Relaxed structures from a DFT study of gaseous Si(nPr); name: propylsilicon

They can include metastable forms and fragments. An ion may have rearranged or come apart. Learned potentials proposed many of the starting structures.

The neutral form of Si(nPr) (3 C, 7 H and 1 Si atoms, doublet), relaxed in ωB97X-D3(BJ):
11
pbc="F F F"
Si 0.278 -2.28 -0.963
C 0.204 1.117 -0.648
C 0.265 0.206 0.575
C -0.469 -1.116 0.323
H 0.722 2.063 -0.476
H 0.674 0.634 -1.513
H -0.833 1.343 -0.915
H 1.312 -0.001 0.822
H -0.165 0.724 1.44
H -0.454 -1.751 1.229
H -1.535 -0.938 0.126

The cation of Si(nPr) (3 C, 7 H and 1 Si atoms, charge +1, singlet), relaxed in ωB97X-D3(BJ):
11
pbc="F F F"
Si -1.811 -0.263 0.573
C 0.248 0.967 -0.73
C 0.357 0.093 0.515
C -0.333 -1.276 0.257
H 0.618 1.978 -0.565
H 0.774 0.5 -1.564
H -0.806 1.069 -1.074
H 1.363 -0.017 0.918
H -0.147 0.646 1.37
H -0.124 -1.673 -0.733
H -0.139 -2.023 1.033

The anion of Si(nPr) (3 C, 7 H and 1 Si atoms, charge -1, triplet), relaxed in ωB97X-D3(BJ):
11
pbc="F F F"
Si 0.363 -2.336 -0.996
C 0.188 1.124 -0.635
C 0.27 0.191 0.572
C -0.466 -1.135 0.336
H 0.746 2.054 -0.475
H 0.589 0.621 -1.519
H -0.855 1.386 -0.848
H 1.326 -0.022 0.784
H -0.127 0.717 1.456
H -0.529 -1.684 1.285
H -1.504 -0.916 0.042
